Relaxed structures from a DFT study of these cases:
- (ethylcyclopentadienyl)(pyrrolyl)ruthenium adsorbed on a full inhibitor layer of acetic acid (bound by AcOH + OH* → C2H3O2* + H2O; 3.4 per nm²) on amorphous SiO2 with 4.1 OH per nm²
- the reaction O-H* + Ru(EtCp)(NC4H4) → O-Ru(EtCp)* + pyrrole (Ru(EtCp)(NC4H4) = (ethylcyclopentadienyl)(pyrrolyl)ruthenium) at a full inhibitor layer of acetic acid (bound by AcOH + OH* → C2H3O2* + H2O; 3.4 per nm²) on amorphous SiO2 with 4.1 OH per nm²
- the reaction [C2H3O2]* + Ru(EtCp)(NC4H4) → EtCp* + [C2H3O2]Ru(NC4H4) (Ru(EtCp)(NC4H4) = (ethylcyclopentadienyl)(pyrrolyl)ruthenium) at a full inhibitor layer of acetic acid (bound by AcOH + OH* → C2H3O2* + H2O; 3.4 per nm²) on amorphous SiO2 with 4.1 OH per nm²
- (ethylcyclopentadienyl)(pyrrolyl)ruthenium adsorbed on a full inhibitor layer of acetic acid (bound by AcOH + OH* → C2H3O2* + H2O; 3.4 per nm²), less one molecule per cell, on amorphous SiO2 with 4.1 OH per nm²
- the reaction O-H* + Ru(EtCp)(NC4H4) → O-Ru(EtCp)* + pyrrole (Ru(EtCp)(NC4H4) = (ethylcyclopentadienyl)(pyrrolyl)ruthenium) at a full inhibitor layer of acetic acid (bound by AcOH + OH* → C2H3O2* + H2O; 3.4 per nm²), less one molecule per cell, on amorphous SiO2 with 4.1 OH per nm²
- the reaction [C2H3O2]* + Ru(EtCp)(NC4H4) → EtCp* + [C2H3O2]Ru(NC4H4) (Ru(EtCp)(NC4H4) = (ethylcyclopentadienyl)(pyrrolyl)ruthenium) at a full inhibitor layer of acetic acid (bound by AcOH + OH* → C2H3O2* + H2O; 3.4 per nm²), less one molecule per cell, on amorphous SiO2 with 4.1 OH per nm²

They can include metastable forms and reference structures, such as a clean host or a free molecule. Learned potentials proposed many of the starting structures, and made any amorphous part.

A slab (C10H22O65Si29), relaxed in r2SCAN+rVV10 with the first 34 atoms held:
126
Lattice="12.0481 0 0 -0.1842 12.0409 0 0 0 27.5" pbc="T T F"
H 6.495 8.504 6
H 1.397 2.37 6.221
H 5.891 4.253 6.189
H 11.44 11.547 6.235
O 0.269 11.591 6.618
O 0.771 2.226 6.933
O 8.161 3.645 7.092
H 10.633 4.226 7.212
Si 6.606 3.958 7.436
Si 6.571 8.685 7.449
Si 0.771 0.764 7.654
O 7.192 10.182 7.743
H 2.94 4.14 7.884
Si 9.444 3.98 8.027
O 5.941 2.668 8.148
O 7.549 7.546 8.092
O 5.076 8.57 8.086
O 2.237 0.405 8.21
O 6.488 5.182 8.481
O 9.145 0.083 8.704
O 11.695 0.874 8.784
O 9.067 5.368 8.81
O 3.884 10.753 8.875
O 9.703 2.679 8.951
Si 7.654 6.183 8.968
Si 7.948 10.878 9
Si 3.326 0.06 9.347
Si 10.2 1.178 9.301
Si 4.285 9.267 9.312
O 8.806 9.659 9.647
O 2.968 8.441 9.835
O 6.863 11.426 10.101
O 5.329 9.28 10.562
O 2.308 11.819 10.685
Si 3 4.297 9.33
O 2.986 5.892 9.467
O 4.471 1.165 9.66
Si 5.353 2.521 9.659
O 4.373 3.75 9.985
O 1.793 3.58 10.144
O 7.313 6.454 10.52
Si 2.844 7.022 10.582
O 6.534 2.637 10.776
O 10.331 1.103 10.911
Si 9.213 9.486 11.209
O 1.413 6.785 11.314
O 10.696 10.018 11.484
O 11.742 3.268 11.58
O 4.143 7.026 11.569
Si 1.316 3.311 11.673
O 9.023 7.974 11.714
Si 7.111 11.479 11.709
O 9.037 3.181 11.776
Si 10.451 2.372 11.924
Si 7.685 7.088 11.948
Si 4.978 8.388 11.916
Si 7.59 2.461 11.985
Si 2.01 0.292 12.137
O 7.901 0.876 12.084
O 8.206 10.38 12.09
O 1.981 1.924 12.218
O 0.318 11.826 12.321
O 6.421 7.957 12.516
O 1.734 4.571 12.629
O 5.881 11.228 12.736
Si 1.215 6.109 12.79
Si 11.417 10.631 12.792
O 3.994 9.224 12.887
O 8.056 5.964 13.035
O 2.78 11.598 13.223
O 10.693 1.855 13.437
O 11.748 6.089 13.411
O 0.21 9.384 13.379
O 7.066 2.84 13.474
O 1.952 7.235 13.717
O 10.335 11.278 13.848
Si 3.356 10.271 13.949
Si 1.147 8.501 14.362
Si 5.901 11.319 14.372
Si 10.204 0.716 14.454
Si 8.418 5.99 14.604
O 5.604 5.449 14.652
O 6.11 0.818 14.8
Si 7.288 1.909 14.788
O 8.681 1.078 14.851
Si 11.278 6.557 14.905
O 9.72 6.938 14.864
O 2.274 9.517 14.898
O 7.201 10.451 14.907
O 4.544 10.696 14.949
O 8.806 4.509 15.088
O 0.986 0.361 15.217
H 4.592 3.16 15.344
C 5.923 6.395 15.327
O 0.109 7.831 15.425
O 7.232 6.751 15.476
O 1.554 4.942 15.562
H 9.506 9.811 15.771
O 10.95 0.774 15.938
H 8.455 4.183 15.926
H 3.97 7.024 15.852
H 5.199 8.329 15.862
O 11.444 5.341 16.021
C 0.193 0.405 16.124
C 5 7.28 16.089
O 7.166 2.77 16.172
C 0.563 4.686 16.2
C 7.531 10.485 16.235
C 4.763 3.055 16.418
H 8.46 8.62 16.51
C 8.744 9.674 16.537
H 4.631 2.003 16.674
C 6.149 3.494 16.75
H 4.052 3.683 16.946
O 6.872 11.099 17.033
H 1.334 2.994 17.224
H 11.588 3.079 17.152
H 5.189 7.136 17.155
C 0.465 3.645 17.267
C 0.482 0.035 17.542
O 6.453 4.398 17.477
H 9.114 9.926 17.526
H -0.143 11.093 17.73
H 1.371 12.018 17.7
H 0.014 0.734 18.233
H 0.426 4.14 18.24

A slab (C21H35NO65RuSi29), relaxed in r2SCAN+rVV10 with the first 34 atoms held:
152
Lattice="12.0481 0 0 -0.1842 12.0409 0 0 0 30" pbc="T T F"
H 6.495 8.504 6
H 1.397 2.37 6.221
H 5.891 4.253 6.189
H 11.44 11.547 6.235
O 0.269 11.591 6.618
O 0.771 2.226 6.933
O 8.161 3.645 7.092
H 10.633 4.226 7.212
Si 6.606 3.958 7.436
Si 6.571 8.685 7.449
Si 0.771 0.764 7.654
O 7.192 10.182 7.744
H 2.94 4.14 7.884
Si 9.444 3.98 8.027
O 5.941 2.668 8.148
O 7.549 7.546 8.092
O 5.076 8.57 8.086
O 2.237 0.405 8.21
O 6.488 5.182 8.481
O 9.145 0.083 8.704
O 11.695 0.874 8.784
O 9.067 5.368 8.81
O 3.884 10.753 8.875
O 9.703 2.679 8.951
Si 7.654 6.183 8.968
Si 7.948 10.878 9.001
Si 3.326 0.06 9.346
Si 10.2 1.178 9.301
Si 4.285 9.267 9.312
O 8.806 9.659 9.647
O 2.968 8.441 9.835
O 6.863 11.426 10.101
O 5.329 9.28 10.562
O 2.308 11.819 10.685
Si 3.02 4.311 9.326
O 3.063 5.907 9.426
O 4.472 1.161 9.659
Si 5.354 2.515 9.655
O 4.373 3.739 9.993
O 1.801 3.651 10.17
O 7.348 6.42 10.542
Si 2.866 7.015 10.555
O 6.538 2.634 10.762
O 10.315 1.096 10.912
O 1.406 6.749 11.214
Si 9.198 9.465 11.215
O 11.734 3.264 11.548
O 10.684 10.005 11.475
O 4.131 7.029 11.578
O 9.039 3.188 11.727
Si 1.301 3.341 11.68
O 9.006 7.962 11.747
Si 7.112 11.483 11.701
Si 10.443 2.38 11.906
Si 4.979 8.389 11.919
Si 7.593 2.486 11.972
Si 7.689 7.036 12.002
Si 1.977 0.307 12.12
O 7.861 0.892 12.121
O 8.207 10.388 12.086
O 1.971 1.947 12.218
O 0.268 11.879 12.279
O 6.414 7.937 12.512
O 1.649 4.6 12.678
Si 1.141 6.162 12.704
O 5.854 11.174 12.672
Si 11.373 10.681 12.769
O 3.99 9.233 12.888
O 8.03 5.94 13.134
O 2.719 11.598 13.216
O 11.662 6.205 13.272
O 10.666 1.905 13.439
O 7.105 2.965 13.443
O 0.191 9.477 13.402
O 1.882 7.275 13.636
O 10.239 11.337 13.769
Si 3.321 10.277 13.935
Si 1.102 8.525 14.346
Si 5.857 11.367 14.29
Si 10.134 0.757 14.429
H 4.84 3.323 14.53
O 6.079 0.884 14.572
Si 7.213 2.013 14.753
O 5.529 5.707 14.784
Si 8.299 6.015 14.758
Si 11.239 6.554 14.823
O 8.637 1.214 14.877
O 9.688 6.893 14.921
O 2.268 9.496 14.892
O 7.153 10.54 14.903
O 4.507 10.772 14.913
H 1.129 2.878 15.119
O 0.886 0.119 15.217
C 5.873 6.735 15.32
H 3.767 2.18 15.381
O 7.168 7.115 15.356
O 0.044 7.839 15.369
C 4.407 3.059 15.489
H 5.016 8.662 15.498
O 8.429 4.697 15.61
O 11.609 5.194 15.695
H 3.796 3.896 15.828
H 9.594 10.082 15.754
O 10.883 0.707 15.905
C 0.832 4.771 15.973
H 3.937 7.32 15.969
C 4.956 7.697 15.995
C 0.099 0.27 16.119
C 0.913 3.289 16.11
O 1.765 5.525 16.061
O 6.747 2.692 16.168
C 7.608 10.715 16.166
H 8.525 8.818 16.275
H -0.034 2.878 16.446
H 9.483 2.86 16.377
C 8.789 9.86 16.457
C 5.419 2.759 16.554
H 1.729 3.016 16.775
O 7.089 11.49 16.937
H 5.275 7.869 17.024
C 9.498 2.809 17.45
H 9.116 10.017 17.482
C 0.369 0.018 17.563
O 5.144 2.604 17.709
Ru 8.203 4.665 17.74
H 1.242 11.865 17.717
H 8.324 1.056 17.756
H 5.54 5.751 17.754
H 10.948 6.476 17.798
H 7.628 7.485 17.753
H 10.062 7.985 17.878
H 11.649 11.19 17.88
N 8.998 1.713 18.132
H 11.016 4.288 18.072
H 0.026 0.863 18.164
C 10.364 3.472 18.336
C 6.443 5.683 18.342
C 7.54 6.592 18.351
C 10.643 7.278 18.469
H 11.543 7.789 18.815
C 6.746 4.615 19.265
C 8.543 6.08 19.258
C 9.514 1.673 19.384
H 6.128 3.749 19.438
C 10.378 2.735 19.549
C 9.837 6.726 19.638
C 8.007 4.885 19.85
H 9.198 0.917 20.085
H 10.436 5.996 20.189
H 9.617 7.534 20.348
H 10.93 2.97 20.445
H 8.524 4.251 20.554

A slab (C17H30O65RuSi29), relaxed in r2SCAN+rVV10 with the first 34 atoms held:
142
Lattice="12.0481 0 0 -0.1842 12.0409 0 0 0 30" pbc="T T F"
H 6.495 8.504 6
H 1.397 2.37 6.221
H 5.891 4.253 6.189
H 11.44 11.547 6.235
O 0.269 11.591 6.618
O 0.771 2.226 6.933
O 8.161 3.645 7.092
H 10.633 4.226 7.212
Si 6.606 3.958 7.436
Si 6.571 8.685 7.449
Si 0.771 0.764 7.654
O 7.192 10.182 7.744
H 2.94 4.14 7.884
Si 9.444 3.98 8.027
O 5.941 2.668 8.148
O 7.549 7.546 8.092
O 5.076 8.57 8.086
O 2.237 0.405 8.21
O 6.488 5.182 8.481
O 9.145 0.083 8.704
O 11.695 0.874 8.784
O 9.067 5.368 8.81
O 3.884 10.753 8.875
O 9.703 2.679 8.951
Si 7.654 6.183 8.968
Si 7.948 10.878 9.001
Si 3.326 0.06 9.346
Si 10.2 1.178 9.301
Si 4.285 9.267 9.312
O 8.806 9.659 9.647
O 2.968 8.441 9.835
O 6.863 11.426 10.101
O 5.329 9.28 10.562
O 2.308 11.819 10.685
Si 3.019 4.301 9.324
O 3.035 5.896 9.444
O 4.47 1.162 9.658
Si 5.354 2.514 9.653
O 4.381 3.744 9.991
O 1.806 3.596 10.136
O 7.318 6.446 10.522
Si 2.854 7.016 10.563
O 6.548 2.616 10.748
O 10.332 1.112 10.913
O 1.405 6.759 11.248
Si 9.187 9.476 11.222
O 11.746 3.285 11.54
O 10.657 10.033 11.528
O 4.131 7.03 11.576
O 9.035 3.195 11.745
Si 1.318 3.32 11.658
O 9.009 7.963 11.733
Si 7.103 11.491 11.708
Si 10.454 2.4 11.903
Si 4.981 8.385 11.919
Si 7.596 2.468 11.963
Si 7.683 7.052 11.969
Si 1.988 0.292 12.131
O 7.906 0.883 12.107
O 8.17 10.368 12.093
O 1.971 1.927 12.206
O 0.291 11.841 12.321
O 6.415 7.934 12.518
O 1.731 4.581 12.619
Si 1.193 6.119 12.733
O 5.85 11.253 12.708
Si 11.356 10.687 12.828
O 4.011 9.226 12.905
O 8.032 5.907 13.039
O 2.741 11.583 13.22
O 11.718 6.087 13.324
O 10.694 1.937 13.432
O 7.037 2.905 13.42
O 0.117 9.453 13.488
O 1.897 7.282 13.64
O 10.276 11.39 13.857
Si 3.343 10.269 13.951
Si 5.89 11.362 14.341
Si 1.094 8.504 14.364
Si 10.183 0.835 14.478
Si 8.347 5.88 14.637
O 6.164 0.859 14.739
H 4.707 3.069 14.671
Si 7.263 2.044 14.775
O 5.55 5.479 14.772
Si 11.259 6.47 14.843
O 8.691 1.282 14.928
O 9.696 6.791 14.881
O 2.256 9.498 14.893
O 7.191 10.49 14.868
O 4.525 10.759 14.935
O 1.005 0.515 15.196
O 8.502 4.44 15.271
C 5.898 6.504 15.308
O 7.196 6.873 15.367
O 0.081 7.744 15.4
O 1.658 5.018 15.53
H 3.713 1.964 15.663
C 4.351 2.849 15.672
H 3.952 7.25 15.701
H 9.543 9.941 15.748
H 5.241 8.497 15.75
O 10.964 0.853 15.944
O 11.495 5.179 15.862
H 3.752 3.701 16.002
C 4.979 7.466 15.987
C 0.213 0.494 16.104
C 0.662 4.655 16.11
O 6.775 2.8 16.178
C 7.531 10.497 16.192
H 8.51 8.638 16.28
C 8.754 9.688 16.457
C 5.439 2.637 16.672
O 6.875 11.085 17.011
H 1.498 2.983 17.13
H 11.744 3.048 17.126
H 5.08 7.351 17.07
C 0.62 3.621 17.189
Ru 8.037 4.239 17.264
H 9.948 7.189 17.447
C 0.516 0.06 17.501
H 9.079 9.834 17.484
H -0.079 11.096 17.637
H 1.59 0.027 17.659
O 5.294 2.415 17.83
H 7.214 6.815 18.107
H 0.026 0.707 18.227
H 0.626 4.134 18.155
H 11.083 6.066 18.165
C 10.145 6.594 18.342
C 9.044 5.608 18.545
C 7.639 5.891 18.474
C 9.15 4.262 19.041
H 5.831 4.653 19.002
C 6.905 4.755 18.963
H 10.077 3.719 19.165
C 7.843 3.749 19.326
H 11.101 8.239 19.392
C 10.291 7.523 19.55
H 7.6 2.754 19.664
H 9.37 8.082 19.724
H 10.51 6.956 20.457

A slab (C10H22O65Si29), relaxed in r2SCAN+rVV10 with the first 34 atoms held:
126
Lattice="12.0481 0 0 -0.1842 12.0409 0 0 0 27.5" pbc="T T F"
H 6.495 8.504 6
H 1.397 2.37 6.221
H 5.891 4.253 6.189
H 11.44 11.547 6.235
O 0.269 11.591 6.618
O 0.771 2.226 6.933
O 8.161 3.645 7.092
H 10.633 4.226 7.212
Si 6.606 3.958 7.436
Si 6.571 8.685 7.449
Si 0.771 0.764 7.654
O 7.192 10.182 7.743
H 2.94 4.14 7.884
Si 9.444 3.98 8.027
O 5.941 2.668 8.148
O 7.549 7.546 8.092
O 5.076 8.57 8.086
O 2.237 0.405 8.21
O 6.488 5.182 8.481
O 9.145 0.083 8.704
O 11.695 0.874 8.784
O 9.067 5.368 8.81
O 3.884 10.753 8.875
O 9.703 2.679 8.951
Si 7.654 6.183 8.968
Si 7.948 10.878 9
Si 3.326 0.06 9.347
Si 10.2 1.178 9.301
Si 4.285 9.267 9.312
O 8.806 9.659 9.647
O 2.968 8.441 9.835
O 6.863 11.426 10.101
O 5.329 9.28 10.562
O 2.308 11.819 10.685
Si 3.001 4.298 9.329
O 2.993 5.892 9.475
O 4.472 1.165 9.661
Si 5.352 2.522 9.657
O 4.372 3.75 9.986
O 1.795 3.577 10.14
O 7.305 6.465 10.512
Si 2.842 7.026 10.586
O 6.538 2.653 10.767
O 10.333 1.103 10.909
Si 9.206 9.484 11.212
O 1.407 6.785 11.309
O 10.695 10.002 11.479
O 11.742 3.275 11.57
O 4.133 7.037 11.584
Si 1.315 3.309 11.668
O 9.017 7.974 11.728
Si 7.11 11.49 11.711
O 9.046 3.18 11.775
Si 10.459 2.371 11.923
Si 7.684 7.078 11.947
Si 4.983 8.393 11.925
Si 7.594 2.473 11.975
Si 2.004 0.288 12.136
O 7.9 0.89 12.07
O 8.2 10.385 12.091
O 1.973 1.92 12.216
O 0.311 11.821 12.309
O 6.422 7.942 12.52
O 1.736 4.57 12.622
Si 1.207 6.105 12.783
Si 11.425 10.616 12.782
O 5.884 11.266 12.752
O 4.02 9.241 12.906
O 8.06 5.907 12.98
O 2.761 11.59 13.226
O 10.733 1.833 13.423
O 11.74 6.077 13.403
O 0.228 9.377 13.367
O 7.053 2.869 13.458
O 1.945 7.224 13.714
O 10.334 11.251 13.833
Si 3.357 10.278 13.965
Si 10.221 0.695 14.43
Si 1.147 8.489 14.362
Si 5.885 11.386 14.387
Si 8.529 5.738 14.508
O 9.11 4.255 14.706
O 6.122 0.884 14.818
O 8.688 1.053 14.78
Si 7.332 1.945 14.768
Si 11.278 6.521 14.908
O 9.692 6.82 14.895
O 2.284 9.494 14.903
O 7.161 10.491 14.944
O 4.529 10.756 14.961
O 0.962 0.173 15.282
O 7.146 6.117 15.343
O 0.08 7.822 15.406
H 9.376 3.952 15.6
O 1.598 4.973 15.556
H 9.526 9.772 15.754
O 10.938 0.747 15.923
O 11.48 5.308 16.021
C 0.154 0.328 16.163
O 7.203 2.789 16.171
C 0.623 4.69 16.206
C 7.606 10.554 16.226
H 8.379 8.577 16.293
H 4.866 5.602 16.545
C 8.723 9.597 16.472
C 6.955 5.962 16.669
H 5.293 7.286 16.745
O 7.13 11.306 17.041
O 9.251 2.976 17.072
H 11.725 3.04 17.148
C 5.55 6.275 17.067
C 8.068 2.778 17.218
H 1.474 3.074 17.288
C 0.56 3.662 17.286
O 7.841 5.608 17.41
H 9.082 9.696 17.492
C 0.387 0.059 17.614
H 1.266 12.007 17.814
H 11.753 11.161 17.867
H 5.434 6.18 18.142
H 11.976 0.834 18.225
H 0.44 4.166 18.247
H 7.082 1.443 18.494
C 7.394 2.491 18.511
H 6.497 3.102 18.602
H 8.073 2.672 19.338

A slab (C21H35NO65RuSi29), relaxed in r2SCAN+rVV10 with the first 34 atoms held:
152
Lattice="12.0481 0 0 -0.1842 12.0409 0 0 0 30" pbc="T T F"
H 6.495 8.504 6
H 1.397 2.37 6.221
H 5.891 4.253 6.189
H 11.44 11.547 6.235
O 0.269 11.591 6.618
O 0.771 2.226 6.933
O 8.161 3.645 7.092
H 10.633 4.226 7.212
Si 6.606 3.958 7.436
Si 6.571 8.685 7.449
Si 0.771 0.764 7.654
O 7.192 10.182 7.744
H 2.94 4.14 7.884
Si 9.444 3.98 8.027
O 5.941 2.668 8.148
O 7.549 7.546 8.092
O 5.076 8.57 8.086
O 2.237 0.405 8.21
O 6.488 5.182 8.481
O 9.145 0.083 8.704
O 11.695 0.874 8.784
O 9.067 5.368 8.81
O 3.884 10.753 8.875
O 9.703 2.679 8.951
Si 7.654 6.183 8.968
Si 7.948 10.878 9.001
Si 3.326 0.06 9.346
Si 10.2 1.178 9.301
Si 4.285 9.267 9.312
O 8.806 9.659 9.647
O 2.968 8.441 9.835
O 6.863 11.426 10.101
O 5.329 9.28 10.562
O 2.308 11.819 10.685
Si 3.007 4.325 9.3
O 3.126 5.924 9.352
Si 5.32 2.523 9.634
O 4.47 1.155 9.654
O 1.76 3.61 10.035
O 4.346 3.738 9.996
Si 2.951 6.98 10.54
O 7.383 6.434 10.557
O 6.523 2.631 10.708
O 10.296 1.131 10.923
Si 9.196 9.522 11.228
O 1.65 6.532 11.341
O 11.68 3.323 11.401
O 4.275 7.02 11.498
Si 1.259 3.328 11.555
O 10.642 10.114 11.594
O 8.968 3.249 11.709
O 9.057 8.004 11.737
Si 7.088 11.524 11.708
Si 10.404 2.476 11.85
Si 7.542 2.509 11.93
Si 5.025 8.393 11.911
Si 7.736 7.099 11.987
Si 1.979 0.296 12.116
O 7.865 0.93 12.111
O 1.864 1.905 12.102
O 8.139 10.385 12.089
O 6.465 7.972 12.534
O 0.334 11.783 12.48
O 1.732 4.441 12.571
O 5.834 11.32 12.722
Si 1.545 6.095 12.949
O 4.035 9.205 12.911
Si 11.204 10.812 12.946
O 8.119 6.057 13.169
O 2.845 11.683 13.176
O 1.431 7.775 13.296
O 10.643 2.108 13.412
O 6.903 2.987 13.352
O 3.068 5.957 13.808
O 10.059 11.622 13.785
O 0.202 5.77 13.89
O 11.695 9.654 13.944
Si 3.352 10.313 13.884
Si 10.041 1.037 14.437
Si 0.898 8.758 14.399
Si 5.84 11.455 14.351
H 1.397 3.887 14.628
Si 8.756 5.881 14.637
Si 7.1 2.135 14.712
O 5.997 0.96 14.777
O 8.527 1.403 14.847
O 2.159 9.701 14.784
H 2.692 1.807 14.937
O 9.031 4.313 14.878
H 5.273 5.411 14.871
O 10.087 6.754 14.906
O 4.525 10.737 14.93
O 7.195 10.662 14.874
C 3.342 6.292 15.019
H 5.262 7.154 15.035
Si 11.64 6.384 15.238
H 0.439 2.722 15.424
C 4.779 6.237 15.38
C 1.321 3.35 15.576
O 7.636 6.527 15.71
O 0.277 7.871 15.678
H 8.895 8.963 15.715
O 0.377 11.955 15.72
C 2.579 2.512 15.76
H 3.47 3.146 15.773
H 9.081 3.972 15.795
O 2.456 6.625 15.82
O 10.75 1.155 15.928
H 9.719 10.476 15.889
O 6.704 3.075 16.011
C 7.617 10.627 16.161
C 8.905 9.88 16.306
C 11.879 0.592 16.4
H 4.893 6.165 16.458
H 2.566 1.937 16.69
C 1.053 4.323 16.664
C 11.912 5.259 16.718
H 10.977 4.699 16.864
H 1.765 10.616 16.906
C 7.925 6.728 17.013
H 6.389 8.241 17.049
O 7.001 11.15 17.057
C 7.33 3.235 17.192
O 8.535 3.25 17.3
H 4.099 9.301 17.253
H 9.102 9.671 17.354
O 8.902 6.256 17.545
Ru 1.641 7.721 17.474
C 1.86 4.574 17.723
C 6.907 7.567 17.727
C 1.991 9.894 17.677
C 0.039 0.932 17.841
C 3.2 9.197 17.843
H 0.196 2.011 17.925
H 2.795 4.07 17.926
C 0.141 6.114 17.935
H 5.607 4.144 18.04
H 0.902 0.405 18.239
H 6.16 6.916 18.188
C 6.369 3.416 18.319
H 11.186 0.698 18.41
H 5.854 2.467 18.488
C 1.342 5.668 18.506
H 11.38 6.602 18.463
H 7.391 8.123 18.526
C 1.088 9.399 18.678
N 3.128 8.28 18.893
H 0.081 9.729 18.879
H 6.895 3.723 19.217
C 1.839 8.434 19.409
H 1.673 5.87 19.515
H 1.527 7.88 20.281

A slab (C15H28O63Si29), relaxed in r2SCAN+rVV10 with the first 34 atoms held:
135
Lattice="12.0481 0 0 -0.1842 12.0409 0 0 0 30" pbc="T T F"
H 6.495 8.504 6
H 1.397 2.37 6.221
H 5.891 4.253 6.189
H 11.44 11.547 6.235
O 0.269 11.591 6.618
O 0.771 2.226 6.933
O 8.161 3.645 7.092
H 10.633 4.226 7.212
Si 6.606 3.958 7.436
Si 6.571 8.685 7.449
Si 0.771 0.764 7.654
O 7.192 10.182 7.744
H 2.94 4.14 7.884
Si 9.444 3.98 8.027
O 5.941 2.668 8.148
O 7.549 7.546 8.092
O 5.076 8.57 8.086
O 2.237 0.405 8.21
O 6.488 5.182 8.481
O 9.145 0.083 8.704
O 11.695 0.874 8.784
O 9.067 5.368 8.81
O 3.884 10.753 8.875
O 9.703 2.679 8.951
Si 7.654 6.183 8.968
Si 7.948 10.878 9.001
Si 3.326 0.06 9.346
Si 10.2 1.178 9.301
Si 4.285 9.267 9.312
O 8.806 9.659 9.647
O 2.968 8.441 9.835
O 6.863 11.426 10.101
O 5.329 9.28 10.562
O 2.308 11.819 10.685
Si 2.993 4.293 9.327
O 2.961 5.885 9.481
O 4.468 1.167 9.658
Si 5.347 2.524 9.655
O 4.368 3.754 9.983
O 1.789 3.553 10.122
O 7.315 6.453 10.517
Si 2.832 7.028 10.584
O 6.529 2.648 10.766
O 10.327 1.106 10.909
Si 9.205 9.49 11.217
O 1.385 6.819 11.303
O 10.683 10.023 11.513
O 11.732 3.283 11.555
O 4.129 7.025 11.574
Si 1.305 3.302 11.651
O 9.021 7.977 11.723
Si 7.103 11.486 11.71
O 9.025 3.187 11.765
Si 10.443 2.385 11.91
Si 4.985 8.381 11.918
Si 7.58 2.469 11.977
Si 7.697 7.07 11.951
Si 2.005 0.282 12.142
O 7.89 0.887 12.078
O 8.194 10.383 12.094
O 1.964 1.919 12.216
O 0.317 11.811 12.328
O 6.421 7.925 12.514
O 1.735 4.583 12.584
O 5.873 11.241 12.737
Si 1.18 6.113 12.758
Si 11.412 10.628 12.822
O 4.009 9.219 12.895
O 8.098 5.913 12.992
O 2.771 11.581 13.225
O 10.704 1.871 13.414
O 11.755 6.033 13.445
O 0.196 9.371 13.407
O 7.028 2.864 13.455
O 1.933 7.198 13.726
O 10.35 11.298 13.885
Si 3.357 10.259 13.957
Si 1.13 8.474 14.384
Si 5.888 11.353 14.374
Si 10.216 0.753 14.454
Si 8.526 5.772 14.539
O 6.106 0.854 14.789
O 8.674 1.086 14.812
Si 7.293 1.941 14.771
O 8.981 4.257 14.811
O 9.751 6.76 14.949
O 2.278 9.485 14.894
O 7.181 10.476 14.918
H 2.518 5.09 15.033
Si 11.347 6.429 15.006
O 4.54 10.71 14.953
O 1.006 0.586 15.206
H 1.773 3.524 15.172
O 7.162 6.328 15.306
O 0.108 7.79 15.443
H 9.14 3.927 15.727
H 4.146 3.427 15.835
H 11.313 4.143 15.802
C 2.188 4.346 15.767
H 9.593 9.934 15.826
O 10.958 0.953 15.917
C 0.251 0.892 16.097
O 7.047 2.775 16.164
C 11.726 5.062 16.237
H 4.812 6.778 16.236
H 8.52 8.617 16.185
C 7.594 10.534 16.216
C 3.415 3.851 16.525
C 8.761 9.641 16.47
C 1.118 4.922 16.636
C 6.856 6.305 16.616
H 5.801 8.146 16.693
C 5.616 7.089 16.905
O 7.052 11.24 17.029
H 3.901 4.662 17.071
H 3.146 3.079 17.249
O 9.03 3.062 17.166
C 7.841 2.85 17.257
O 7.53 5.723 17.432
C 0.642 1.267 17.487
C 11.044 5.529 17.486
H 9.05 9.689 17.515
H 0.481 2.342 17.618
H 9.98 5.692 17.576
H 1.688 1.03 17.655
C 1.232 5.346 17.922
H 5.324 6.971 17.944
H 0.001 0.76 18.207
C -0.063 5.733 18.435
C 7.094 2.647 18.524
H 6.209 3.282 18.525
H 2.148 5.366 18.496
H 6.757 1.608 18.557
H 7.73 2.87 19.374
H 11.803 6.106 19.433

A molecule (C6H7NO2Ru), relaxed in r2SCAN+rVV10:
17
C6H7NO2Ru
C 1.702 -1.134 -2.783
C 0.732 -0.81 -1.681
O 1.263 -0.001 -0.754
O -0.401 -1.227 -1.625
H 2.585 -1.618 -2.363
H 2.041 -0.212 -3.256
H 1.234 -1.783 -3.518
Ru 0.419 0.698 0.824
N -0.4 1.576 2.623
C -1.12 1.925 1.498
C -1.655 0.768 0.825
C -1.201 -0.356 1.582
C -0.423 0.197 2.662
H -1.244 2.963 1.228
H -2.243 0.749 -0.079
H -1.375 -1.398 1.368
H 0.088 -0.337 3.449

A molecule (C6H7NO2Ru), relaxed in r2SCAN+rVV10:
17
C6H7NO2Ru
C 2.176 0.621 -2.671
C 1.272 0.436 -1.502
O 1.529 0.97 -0.378
O 0.225 -0.292 -1.598
H 2.934 -0.165 -2.64
H 2.682 1.581 -2.608
H 1.622 0.523 -3.601
Ru -0.279 0.132 0.388
N -0.718 0.641 2.41
C -1.843 0.733 1.604
C -2.202 -0.53 1.024
C -1.193 -1.434 1.442
C -0.297 -0.67 2.281
H -2.359 1.676 1.5
H -3.037 -0.728 0.372
H -1.095 -2.475 1.177
H 0.583 -1.019 2.8

A molecule (C6H7NO2Ru), relaxed in r2SCAN+rVV10:
17
C6H7NO2Ru
C 2.039 -0.201 -2.84
C 1.192 -0.036 -1.627
O 0.3 -0.905 -1.333
O 1.343 0.954 -0.845
H 1.489 -0.727 -3.617
H 2.907 -0.807 -2.571
H 2.392 0.766 -3.19
Ru -0.113 0.092 0.46
N -0.434 1.16 2.275
C -1.491 1.3 1.393
C -2.109 0.026 1.101
C -1.372 -0.941 1.832
C -0.334 -0.205 2.495
H -1.782 2.275 1.035
H -2.946 -0.147 0.444
H -1.523 -2.008 1.852
H 0.443 -0.595 3.136
